Relaxed structures from a DFT study of a free-standing 0.57 nm diameter [110] nanowire of RhAl (Pm-3m); 8 atoms per repeat

They can include metastable forms, forms that only their symmetry keeps from distorting, and reference structures, such as a clean host or a free molecule. Many lattices were held, and may come from another functional.

A wire (4 Al and 4 Rh atoms), relaxed in PBEsol:
8
Lattice="4.2107 0 0 0 15.9 0 0 -7.95 13.7698" pbc="T F F"
Al 2.105 2.964 4.888
Al 0 4.985 4.888
Rh 0 2.915 6.111
Rh 2.105 5.035 6.111
Al 2.105 2.891 7.694
Al 0 5.059 7.694
Rh 0 2.947 8.846
Rh 2.105 5.003 8.846

A wire (4 Al and 4 Rh atoms), relaxed in r2SCAN:
8
Lattice="4.2107 0 0 0 15.9 0 0 -7.95 13.7698" pbc="T F F"
Al 2.105 2.976 4.898
Al 0 4.974 4.898
Rh 0 2.898 6.098
Rh 2.105 5.052 6.098
Al 2.105 2.926 7.68
Al 0 5.024 7.68
Rh 0 2.936 8.865
Rh 2.105 5.014 8.865
